Relaxed structures: C2/m NbAs2(001) on Pnma LaYO3(100)

6 cells of NbAs2(001) on 2 of LaYO3(100), with [1-10] along [01-1]; the film is strained by +3.6% and +0.6% in the plane and −1.4% along its normal. The learned potential PET-MAD placed the film on the substrate, for up to three pairs of terminations. DFT then relaxed up to 6 Å on each side of the interface, with the rest of the substrate held and the rest of the film rigid, and the same atoms of each slab alone.

The interface (48 As, 24 La, 24 Nb, 72 O and 24 Y atoms), relaxed in r2SCAN+rVV10:
192
Lattice="5.8676 8.4871 0 -5.8676 8.4871 0 0 0 44.8" pbc="T T F"
O -0.749 4.106 7.29
O -0.75 8.622 7.288
O 5.118 8.622 7.288
O -0.749 12.593 7.29
O -3.586 10.607 7.755
O 2.282 10.607 7.755
La -0.051 6.365 7.939
La -0.051 14.852 7.939
Y -2.766 8.585 8.149
Y 3.102 8.585 8.149
La 0.062 2.122 8.242
Y -2.766 4.144 8.151
La 0.062 10.609 8.242
Y -2.766 12.631 8.151
O -2.293 6.364 8.36
O 3.574 6.364 8.36
O 1.266 4.877 9.312
O -4.602 7.856 9.309
O 1.265 7.856 9.309
O 1.266 13.364 9.312
O -1.858 3.692 10.021
O -1.86 9.032 10.021
O 4.008 9.032 10.021
O -1.858 12.179 10.021
O 0.772 2.121 10.7
O 0.772 10.608 10.7
La -3.069 6.365 10.785
La 2.799 6.365 10.785
Y 0.031 4.232 11.104
Y -5.838 8.497 11.104
Y 0.029 8.497 11.104
Y 0.031 12.719 11.104
O -0.72 6.366 11.404
O -0.72 14.853 11.404
La -2.847 10.608 11.464
La 3.021 10.608 11.464
O 1.808 4.83 12.307
O -4.06 7.901 12.307
O 1.808 7.901 12.307
O 1.808 13.317 12.307
O -1.126 3.657 12.988
O -1.126 9.074 12.988
O 4.741 9.074 12.988
O -1.126 12.144 12.988
O -3.697 10.609 13.803
O 2.17 10.609 13.803
La 0.093 6.365 13.865
La 0.093 14.852 13.865
Y -2.934 4.244 14.167
Y 2.934 4.244 14.167
Y -2.934 8.487 14.167
Y 2.934 8.487 14.167
La -0.093 2.122 14.469
O -2.17 6.365 14.53
O 3.697 6.365 14.53
La -0.093 10.609 14.469
O 1.126 4.83 15.345
O -4.741 7.901 15.345
O 1.126 7.901 15.345
O 1.126 13.317 15.345
O -1.808 3.657 16.026
O -1.808 9.074 16.026
O 4.06 9.074 16.026
O -1.808 12.144 16.026
O 0.764 2.122 16.84
O 0.764 10.609 16.84
La -3.027 6.365 16.902
La 2.841 6.365 16.902
Y 0 0 17.204
Y 0 4.244 17.204
Y 0 8.487 17.204
Y 0 12.731 17.204
La -2.841 10.609 17.506
La 3.027 10.609 17.506
O -0.764 6.365 17.568
O -0.764 14.852 17.568
O 1.808 4.83 18.382
O -4.06 7.901 18.382
O 1.808 7.901 18.382
O 1.808 13.317 18.382
O -1.126 3.657 19.063
O -1.126 9.074 19.063
O 4.741 9.074 19.063
O -1.126 12.144 19.063
O 2.27 10.595 19.861
La 0.115 6.359 19.954
La 0.132 14.881 19.977
O -3.572 10.612 20.065
Y 2.953 4.314 20.215
Y -2.919 4.28 20.272
Y -2.857 8.431 20.304
Y 2.964 8.442 20.298
La -0.013 10.609 20.415
La -0.055 2.093 20.483
O -2.099 6.365 20.658
O 3.756 6.364 20.686
O 0.976 4.634 21.289
O 1.041 13.208 21.332
O -4.677 7.924 21.506
O 1.24 7.722 21.668
O 4.305 9.168 21.844
O -1.56 9.299 21.944
O -1.847 12.451 22.192
O -2.106 3.969 22.342
O 0.968 10.468 22.643
O 0.312 2.221 22.89
La -3.226 10.76 23.084
Y -0.147 4.457 23.187
La 3.244 6.134 23.238
Y 0.102 12.428 23.189
Y -0.042 8.562 23.29
La -3.239 6.239 23.352
Y -5.801 8.472 23.384
La 3.16 10.46 23.408
O -0.075 14.661 23.703
O -0.892 6.541 23.777
O 1.838 4.34 24.119
O -3.567 8.641 24.106
O 3.832 8.204 24.203
O 1.672 12.752 24.681
As -0.782 11.198 25.881
Nb 0.104 13.839 25.906
As -1.357 4.093 26.02
Nb -0.928 6.714 25.974
Nb -2.873 9.365 25.962
Nb 1.365 4.019 26.082
As 1.331 8.565 26.139
Nb 1.947 11.227 26.139
As 0.413 1.387 26.204
Nb 4.066 8.386 26.191
As 3.363 5.76 26.343
As -3.549 6.828 26.441
As 0.448 5.592 27.974
As -1.516 8.337 27.994
As -3.48 11.147 28.006
As -0.518 15.483 27.985
As 3.252 9.889 28.096
As 1.313 12.707 28.07
Nb -0.282 2.938 28.391
Nb 0.621 10.036 28.409
Nb -1.308 12.915 28.374
Nb -2.235 5.769 28.459
Nb 2.621 7.249 28.487
Nb -4.179 8.583 28.454
As -0.025 1.042 30.307
As -1.964 3.844 30.307
As 2.899 5.321 30.303
As -3.919 6.687 30.33
As 0.913 8.135 30.315
As -1.033 10.978 30.295
As 0.878 3.82 30.702
As -1.078 6.649 30.702
As 3.812 8.064 30.702
As -3.034 9.479 30.702
As 1.856 10.893 30.702
As -0.1 13.722 30.702
Nb 1.144 1.883 32.549
Nb -0.812 4.712 32.549
Nb 4.078 6.126 32.549
Nb -2.768 7.54 32.549
Nb 2.122 8.955 32.549
Nb 0.166 11.784 32.549
As 1.404 6.337 33.082
As -0.552 9.166 33.082
As 4.337 10.58 33.082
As -2.508 11.995 33.082
As 2.381 13.409 33.082
As 0.426 16.238 33.082
As 0.522 3.549 34.665
As -1.434 6.378 34.665
As 3.456 7.792 34.665
As -3.39 9.207 34.665
As 1.5 10.621 34.665
As -0.456 13.45 34.665
Nb -0.191 0.934 35.13
Nb -2.147 3.763 35.13
Nb 2.743 5.177 35.13
Nb -4.103 6.592 35.13
Nb 0.787 8.006 35.13
Nb -1.169 10.835 35.13
As 1.12 6.147 37.174
As -0.836 8.976 37.174
As 4.053 10.391 37.174
As -2.792 11.805 37.174
As 2.098 13.22 37.174
As 0.142 16.049 37.174
As 0.548 1.456 37.594
As -1.407 4.285 37.594
As 3.482 5.699 37.594
As -3.363 7.114 37.594
As 1.526 8.528 37.594
As -0.429 11.357 37.594

The strained slab of C2/m NbAs2(001) alone (48 As and 24 Nb atoms), relaxed in r2SCAN+rVV10:
72
Lattice="5.8676 8.4871 0 -5.8676 8.4871 0 0 0 25.6" pbc="T T F"
As 0.874 1.677 7.069
As -1.082 4.506 7.069
As 3.808 5.92 7.069
As -3.038 7.335 7.069
As 1.852 8.749 7.069
As -0.104 11.578 7.069
Nb 1.719 4.377 7.4
Nb -0.237 7.206 7.4
Nb 4.653 8.621 7.4
Nb -2.193 10.035 7.4
Nb 2.697 11.45 7.4
Nb 0.741 14.278 7.4
As 0.424 5.57 9.213
As -1.532 8.399 9.213
As 3.358 9.813 9.213
As -3.487 11.228 9.213
As 1.402 12.642 9.213
As -0.554 15.471 9.212
Nb -0.354 2.914 9.339
Nb -2.31 5.743 9.339
Nb 2.58 7.157 9.339
Nb -4.266 8.572 9.339
Nb 0.624 9.986 9.339
Nb -1.332 12.816 9.339
As -0.016 1.045 11.248
As -1.972 3.874 11.248
As 2.918 5.288 11.248
As -3.928 6.703 11.248
As 0.962 8.117 11.248
As -0.994 10.946 11.248
As 0.879 3.808 11.66
As -1.076 6.637 11.66
As 3.813 8.051 11.66
As -3.032 9.466 11.66
As 1.857 10.88 11.66
As -0.098 13.709 11.66
Nb 1.146 1.87 13.507
Nb -0.81 4.699 13.507
Nb 4.079 6.113 13.507
Nb -2.766 7.528 13.507
Nb 2.123 8.942 13.507
Nb 0.168 11.771 13.507
As 1.405 6.324 14.039
As -0.551 9.153 14.039
As 4.339 10.567 14.039
As -2.507 11.982 14.039
As 2.383 13.396 14.039
As 0.427 16.225 14.039
As 0.523 3.536 15.623
As -1.432 6.365 15.623
As 3.457 7.78 15.623
As -3.388 9.194 15.623
As 1.502 10.609 15.623
As -0.454 13.438 15.623
Nb -0.189 0.921 16.088
Nb -2.145 3.75 16.088
Nb 2.744 5.165 16.088
Nb -4.101 6.579 16.088
Nb 0.788 7.994 16.088
Nb -1.167 10.823 16.088
As 1.121 6.134 18.131
As -0.835 8.963 18.131
As 4.055 10.378 18.131
As -2.791 11.792 18.131
As 2.099 13.207 18.131
As 0.143 16.036 18.131
As 0.55 1.443 18.552
As -1.406 4.272 18.552
As 3.484 5.686 18.552
As -3.362 7.101 18.552
As 1.528 8.515 18.552
As -0.428 11.345 18.552

The interface (48 As, 24 La, 24 Nb, 72 O and 24 Y atoms), relaxed in r2SCAN+rVV10:
192
Lattice="5.8676 8.4871 0 -5.8676 8.4871 0 0 0 44.8" pbc="T T F"
O -0.749 4.106 7.064
O -0.75 8.622 7.062
O 5.118 8.622 7.062
O -0.749 12.593 7.064
O -3.586 10.607 7.529
O 2.282 10.607 7.529
La -0.051 6.365 7.713
La -0.051 14.852 7.713
Y -2.766 4.144 7.924
Y -2.766 8.585 7.923
Y 3.102 8.585 7.923
Y -2.766 12.631 7.924
La 0.062 2.122 8.016
La 0.062 10.609 8.016
O -2.293 6.364 8.134
O 3.574 6.364 8.134
O 1.266 4.877 9.086
O -4.602 7.856 9.083
O 1.265 7.856 9.083
O 1.266 13.364 9.086
O -1.858 3.692 9.795
O -1.86 9.032 9.795
O 4.008 9.032 9.795
O -1.858 12.179 9.795
O 0.772 2.121 10.473
O 0.772 10.608 10.473
La -3.069 6.365 10.559
La 2.799 6.365 10.559
Y 0.031 4.232 10.878
Y -5.838 8.497 10.877
Y 0.029 8.497 10.877
Y 0.031 12.719 10.878
O -0.72 6.366 11.178
La -2.847 10.608 11.238
La 3.021 10.608 11.238
O -0.72 14.853 11.178
O 1.808 4.83 12.081
O -4.06 7.901 12.081
O 1.808 7.901 12.081
O 1.808 13.317 12.081
O -1.126 3.657 12.762
O -1.126 9.074 12.762
O 4.741 9.074 12.762
O -1.126 12.144 12.762
La 0.093 6.365 13.638
O -3.697 10.609 13.577
O 2.17 10.609 13.577
La 0.093 14.852 13.638
Y -2.934 4.244 13.94
Y 2.934 4.244 13.94
Y -2.934 8.487 13.94
Y 2.934 8.487 13.94
La -0.093 2.122 14.242
La -0.093 10.609 14.242
O -2.17 6.365 14.304
O 3.697 6.365 14.304
O 1.126 4.83 15.119
O -4.741 7.901 15.119
O 1.126 7.901 15.119
O 1.126 13.317 15.119
O -1.808 3.657 15.8
O -1.808 9.074 15.8
O 4.06 9.074 15.8
O -1.808 12.144 15.8
O 0.764 2.122 16.614
O 0.764 10.609 16.614
La -3.027 6.365 16.676
La 2.841 6.365 16.676
Y 0 0 16.978
Y 0 4.244 16.978
Y 0 8.487 16.978
Y 0 12.731 16.978
O -0.764 6.365 17.341
La -2.841 10.609 17.28
La 3.027 10.609 17.28
O -0.764 14.852 17.341
O 1.808 4.83 18.156
O -4.06 7.901 18.156
O 1.808 7.901 18.156
O 1.808 13.317 18.156
O -1.126 3.657 18.837
O -1.126 9.074 18.837
O 4.741 9.074 18.837
O -1.126 12.144 18.837
O 2.147 10.626 19.644
O -3.623 10.62 19.676
La 0.075 6.397 19.755
La 0.05 14.882 19.835
Y 2.94 4.261 19.952
Y -2.923 8.483 20
Y 2.911 8.555 20.01
Y 2.937 12.707 19.981
La -0.036 2.09 20.26
O -2.228 6.366 20.333
O 3.591 6.399 20.276
La -0.13 10.603 20.355
O 1.097 4.77 21.138
O -4.798 8.078 21.126
O 1.138 7.947 21.243
O 1.221 13.305 21.244
O -1.72 9.128 21.848
O -1.715 12.227 21.835
O 4.01 9.131 21.908
O -1.94 3.799 22.023
O 0.661 2.135 22.492
La 2.951 6.384 22.6
La -2.958 6.251 22.673
O 0.696 10.652 22.726
O -0.619 14.86 22.668
Y -0.019 4.327 22.986
O -0.767 6.403 22.969
Y 5.806 8.468 23.034
Y 0.058 12.816 23.036
Y 0.027 8.45 23.123
La -3.028 10.72 23.112
La 2.887 10.655 23.443
O 2.101 4.524 23.886
O -3.937 8.013 23.95
O 2.074 8.382 24.143
O 2.088 12.939 24.513
As 3.535 7.801 25.165
As -0.446 2.445 25.282
As 1.219 5.357 25.391
As -1.661 9.525 25.417
As -4.353 7.441 25.676
As -0.805 12.896 25.744
Nb 1.696 13.343 26.434
Nb 4.989 9.048 26.964
Nb 1 3.358 27.114
Nb 3.034 6.124 27.073
Nb -1.99 7.674 27.098
Nb -0.035 10.481 27.1
As 2.621 10.675 27.449
As -1.272 5.048 27.546
As 0.708 7.839 27.608
As -2.247 12.037 27.734
As -0.244 14.904 27.731
As -4.157 9.298 27.763
As 3.445 7.996 29.024
As 0.528 12.278 29.031
As -0.518 2.3 29.075
As 1.48 5.157 29.106
As -3.422 6.548 29.067
As -1.428 9.388 29.126
Nb -2.744 3.974 29.582
Nb -0.745 6.788 29.673
Nb -5.654 8.208 29.712
Nb 1.212 9.596 29.655
Nb -1.724 13.847 29.716
Nb -3.703 11.017 29.775
As -1.026 4.864 31.532
As 0.929 7.693 31.532
As -3.96 9.108 31.532
As 2.885 10.522 31.532
As -2.004 11.937 31.532
As -0.048 14.766 31.532
As 0.939 3.463 31.901
As 2.895 6.292 31.901
As -1.995 7.706 31.901
As 4.851 9.121 31.901
As -0.039 10.535 31.901
As 1.917 13.364 31.901
Nb 0.683 1.528 33.739
Nb 2.639 4.357 33.739
Nb -2.251 5.772 33.739
Nb 4.595 7.186 33.739
Nb -0.295 8.601 33.739
Nb 1.661 11.43 33.739
As -1.534 3.157 34.293
As 0.422 5.986 34.293
As -4.468 7.401 34.293
As 2.378 8.815 34.293
As -2.512 10.23 34.293
As -0.556 13.059 34.293
As 1.287 3.193 35.882
As 3.243 6.022 35.882
As -1.647 7.436 35.882
As 5.199 8.851 35.882
As 0.309 10.265 35.882
As 2.265 13.094 35.882
Nb -0.918 4.837 36.36
Nb 1.037 7.666 36.36
Nb -3.852 9.08 36.36
Nb 2.993 10.495 36.36
Nb -1.896 11.909 36.36
Nb 0.059 14.739 36.36
As -0.715 2.65 37.785
As 1.24 5.479 37.785
As -3.649 6.894 37.785
As 3.196 8.308 37.785
As -1.693 9.723 37.785
As 0.263 12.552 37.785

The strained slab of C2/m NbAs2(001) alone (48 As and 24 Nb atoms), relaxed in r2SCAN+rVV10:
72
Lattice="5.8676 8.4871 0 -5.8676 8.4871 0 0 0 25.6" pbc="T T F"
As 1.252 5.264 6.608
As 0.247 12.343 6.597
As -3.683 6.826 6.654
As 4.647 7.31 6.791
As -0.25 8.481 6.808
As -1.385 2.798 7.024
Nb 2.896 6.086 8.265
Nb -2.066 7.624 8.349
Nb 0.027 10.605 8.286
Nb 1.949 13.355 8.261
Nb 0.875 3.488 8.363
Nb 4.825 9.183 8.466
As -4.242 9.347 8.874
As 2.649 10.809 8.885
As -0.186 14.879 8.947
As -1.289 5.074 8.955
As 0.821 7.774 8.983
As -2.242 12.091 8.95
As 1.458 5.149 10.405
As -3.431 6.54 10.431
As 3.424 7.97 10.379
As -1.462 9.415 10.36
As 0.51 12.265 10.383
As -0.426 2.367 10.508
Nb -2.712 3.987 10.992
Nb -0.768 6.803 10.982
Nb -5.636 8.232 10.961
Nb 1.196 9.639 10.96
Nb -3.682 11.05 10.991
Nb -1.764 13.874 10.955
As -1.02 4.875 12.819
As 0.936 7.705 12.819
As -3.954 9.119 12.819
As 2.891 10.534 12.819
As -1.998 11.948 12.819
As -0.042 14.777 12.819
As 0.945 3.474 13.188
As 2.901 6.303 13.188
As -1.989 7.717 13.188
As 4.857 9.132 13.188
As -0.033 10.546 13.188
As 1.923 13.376 13.188
Nb 0.689 1.539 15.026
Nb 2.645 4.368 15.026
Nb -2.245 5.783 15.026
Nb 4.601 7.197 15.026
Nb -0.289 8.612 15.026
Nb 1.667 11.441 15.026
As -1.528 3.169 15.58
As 0.428 5.997 15.58
As -4.462 7.412 15.58
As 2.384 8.826 15.58
As -2.506 10.241 15.58
As -0.55 13.07 15.58
As 1.293 3.204 17.169
As 3.249 6.033 17.169
As -1.641 7.447 17.169
As 5.205 8.862 17.169
As 0.315 10.276 17.169
As 2.271 13.105 17.169
Nb -0.912 4.848 17.647
Nb 1.044 7.677 17.647
Nb -3.846 9.092 17.647
Nb 2.999 10.506 17.647
Nb -1.89 11.921 17.647
Nb 0.066 14.75 17.647
As -0.709 2.662 19.072
As 1.247 5.491 19.072
As -3.643 6.905 19.072
As 3.202 8.32 19.072
As -1.687 9.734 19.072
As 0.269 12.563 19.072

The interface (48 As, 24 La, 24 Nb, 72 O and 24 Y atoms), relaxed in r2SCAN+rVV10:
192
Lattice="5.8676 8.4871 0 -5.8676 8.4871 0 0 0 43.2" pbc="T T F"
O -0.749 4.106 6.63
O -0.75 8.622 6.627
O 5.118 8.622 6.627
O -0.749 12.593 6.63
O -3.586 10.607 7.095
O 2.282 10.607 7.095
La -0.051 6.365 7.278
La -0.051 14.852 7.278
Y -2.766 4.144 7.49
Y -2.766 8.585 7.488
Y 3.102 8.585 7.488
Y -2.766 12.631 7.49
La 0.062 2.122 7.581
La 0.062 10.609 7.581
O -2.293 6.364 7.699
O 3.574 6.364 7.699
O -4.602 7.856 8.648
O 1.265 7.856 8.648
O 1.266 4.877 8.651
O 1.266 13.364 8.651
O -1.858 3.692 9.36
O -1.86 9.032 9.361
O 4.008 9.032 9.361
O -1.858 12.179 9.36
O 0.772 2.121 10.039
O 0.772 10.608 10.039
La -3.069 6.365 10.124
La 2.799 6.365 10.124
Y 0.031 4.232 10.443
Y -5.838 8.497 10.443
Y 0.029 8.497 10.443
Y 0.031 12.719 10.443
O -0.72 6.366 10.743
O -0.72 14.853 10.743
La -2.847 10.608 10.803
La 3.021 10.608 10.803
O 1.808 4.83 11.647
O -4.06 7.901 11.647
O 1.808 7.901 11.647
O 1.808 13.317 11.647
O -1.126 3.657 12.328
O -1.126 9.074 12.328
O 4.741 9.074 12.328
O -1.126 12.144 12.328
O -3.697 10.609 13.142
O 2.17 10.609 13.142
La 0.093 6.365 13.204
La 0.093 14.852 13.204
Y -2.934 4.244 13.506
Y 2.934 4.244 13.506
Y -2.934 8.487 13.506
Y 2.934 8.487 13.506
La -0.093 2.122 13.808
La -0.093 10.609 13.808
O -2.17 6.365 13.87
O 3.697 6.365 13.87
O 1.126 4.83 14.684
O -4.741 7.901 14.684
O 1.126 7.901 14.684
O 1.126 13.317 14.684
O -1.808 3.657 15.365
O -1.808 9.074 15.365
O 4.06 9.074 15.365
O -1.808 12.144 15.365
O 0.764 2.122 16.179
La -3.027 6.365 16.241
La 2.841 6.365 16.241
O 0.764 10.609 16.179
Y 0 0 16.543
Y 0 4.244 16.543
Y 0 8.487 16.543
Y 0 12.731 16.543
La -2.841 10.609 16.845
La 3.027 10.609 16.845
O -0.764 6.365 16.907
O -0.764 14.852 16.907
O 1.808 4.83 17.721
O -4.06 7.901 17.721
O 1.808 7.901 17.721
O 1.808 13.317 17.721
O -1.126 3.657 18.402
O -1.126 9.074 18.402
O 4.741 9.074 18.402
O -1.126 12.144 18.402
O -3.659 10.62 19.211
La 0.059 6.355 19.339
O 2.247 10.605 19.287
La 0.077 14.851 19.32
Y 2.956 8.494 19.515
Y -2.909 4.237 19.571
Y -2.954 8.48 19.616
Y -2.927 12.723 19.574
O 3.649 6.366 19.845
La -0.028 2.071 19.866
La -0.095 10.619 19.859
O -2.247 6.365 19.957
O -5.038 8.213 20.444
O 1.173 4.827 20.802
O 1.212 7.897 20.796
O 1.162 13.181 20.799
O -1.599 9.238 21.248
O -1.824 12.162 21.473
O -1.777 3.711 21.604
O 3.991 8.919 21.551
O 0.757 2.144 22.177
La 3.019 6.539 22.188
O 0.665 10.572 22.218
La -2.943 6.095 22.434
O -0.567 14.834 22.352
O -0.685 6.317 22.539
Y -0.033 8.378 22.511
Y -5.726 8.408 22.553
Y -0.041 12.746 22.574
Y 0.157 4.314 22.661
O -3.609 8.211 22.836
La -2.896 10.453 22.825
La 2.851 10.546 22.752
O 2.212 4.873 23.763
O 1.894 12.749 23.829
O 1.801 8.079 23.886
As 4.38 7.652 25.237
As 0.257 2.592 25.296
As -0.884 9.037 25.28
As 2.892 5.404 25.364
As -2.261 6.927 25.356
As 1.396 11.843 25.354
As -1.286 12.082 25.543
As 1.402 8.109 25.688
As 3.688 10.681 25.736
As 0.622 14.992 25.69
As -0.461 5.113 25.774
As -3.567 9.401 25.828
Nb 1.31 6.002 27.462
Nb 3.258 8.783 27.466
Nb -1.695 10.244 27.514
Nb 0.338 13.101 27.494
Nb -0.703 3.243 27.617
Nb -3.65 7.471 27.564
As 1.995 3.406 28.137
As -2.91 4.824 28.134
As 1.014 10.443 28.13
As 0.02 0.551 28.163
As 3.966 6.192 28.152
As -0.951 7.65 28.165
As 1.774 7.758 29.539
As -0.15 4.97 29.607
As -3.103 9.195 29.609
As 3.725 10.562 29.598
As -1.142 12.009 29.555
As 0.799 14.83 29.593
Nb 0.531 2.32 30.183
Nb 2.487 5.149 30.183
Nb -2.403 6.564 30.183
Nb 4.442 7.978 30.183
Nb -0.447 9.393 30.183
Nb 1.509 12.222 30.183
As 0.26 0.385 32.031
As 2.215 3.214 32.031
As -2.674 4.629 32.031
As 4.171 6.043 32.031
As -0.718 7.458 32.031
As 1.237 10.287 32.031
As -0.658 3.169 32.429
As 1.298 5.998 32.429
As -3.592 7.412 32.429
As 3.254 8.827 32.429
As -1.636 10.241 32.429
As 0.32 13.07 32.429
Nb 0.992 4.105 34.339
Nb 2.947 6.934 34.339
Nb -1.942 8.348 34.339
Nb 4.903 9.763 34.339
Nb 0.013 11.177 34.339
Nb 1.969 14.006 34.339
As -1.159 5.686 34.491
As 0.797 8.515 34.491
As -4.092 9.93 34.491
As 2.753 11.344 34.491
As -2.136 12.758 34.491
As -0.18 15.588 34.491
Nb -1.976 4.171 36.36
Nb -0.021 7 36.36
Nb -4.91 8.415 36.36
Nb 1.935 9.829 36.36
Nb -2.954 11.243 36.36
Nb -0.999 14.073 36.36
As 0.145 2.598 36.637
As 2.101 5.427 36.637
As -2.789 6.842 36.637
As 4.057 8.256 36.637
As -0.833 9.671 36.637
As 1.123 12.5 36.637

The strained slab of C2/m NbAs2(001) alone (48 As and 24 Nb atoms), relaxed in r2SCAN+rVV10:
72
Lattice="5.8676 8.4871 0 -5.8676 8.4871 0 0 0 25.6" pbc="T T F"
As -0.003 2.663 7.028
As 1.953 5.493 7.027
As -2.937 6.906 7.028
As 3.909 8.322 7.027
As -0.98 9.736 7.028
As 0.975 12.565 7.028
As -0.426 5.051 7.548
As 1.529 7.88 7.548
As -3.36 9.294 7.548
As 3.485 10.709 7.548
As -1.405 12.124 7.548
As 0.551 14.953 7.548
Nb -0.69 3.139 9.485
Nb 1.266 5.968 9.485
Nb -3.624 7.382 9.485
Nb 3.222 8.797 9.485
Nb -1.668 10.211 9.485
Nb 0.288 13.04 9.485
As 0.031 0.517 10.021
As 1.986 3.346 10.021
As -2.903 4.76 10.021
As 3.942 6.175 10.02
As -0.947 7.589 10.021
As 1.008 10.418 10.021
As -0.154 4.87 11.542
As 1.802 7.699 11.542
As -3.088 9.113 11.541
As 3.758 10.528 11.542
As -1.132 11.942 11.542
As 0.824 14.771 11.542
Nb 0.553 2.257 12.09
Nb 2.509 5.086 12.09
Nb -2.381 6.501 12.09
Nb 4.465 7.915 12.09
Nb -0.425 9.33 12.09
Nb 1.531 12.159 12.09
As -2.652 4.566 13.939
As -0.696 7.394 13.939
As -5.586 8.809 13.939
As 1.26 10.223 13.939
As -3.63 11.638 13.939
As -1.674 14.467 13.939
As -0.636 3.106 14.336
As 1.32 5.935 14.336
As -3.569 7.349 14.336
As 3.276 8.764 14.336
As -1.614 10.178 14.336
As 0.342 13.007 14.336
Nb 1.014 4.042 16.246
Nb 2.97 6.871 16.246
Nb -1.92 8.285 16.246
Nb 4.926 9.7 16.246
Nb 0.036 11.114 16.246
Nb 1.992 13.943 16.246
As -1.136 5.623 16.398
As 0.82 8.452 16.398
As -4.07 9.866 16.398
As 2.776 11.281 16.398
As -2.114 12.695 16.398
As -0.158 15.524 16.398
Nb -1.954 4.108 18.267
Nb 0.002 6.937 18.267
Nb -4.888 8.351 18.267
Nb 1.958 9.766 18.267
Nb -2.932 11.18 18.267
Nb -0.976 14.009 18.267
As 0.167 2.535 18.544
As 2.123 5.364 18.544
As -2.766 6.779 18.544
As 4.079 8.193 18.544
As -0.811 9.608 18.544
As 1.145 12.437 18.544
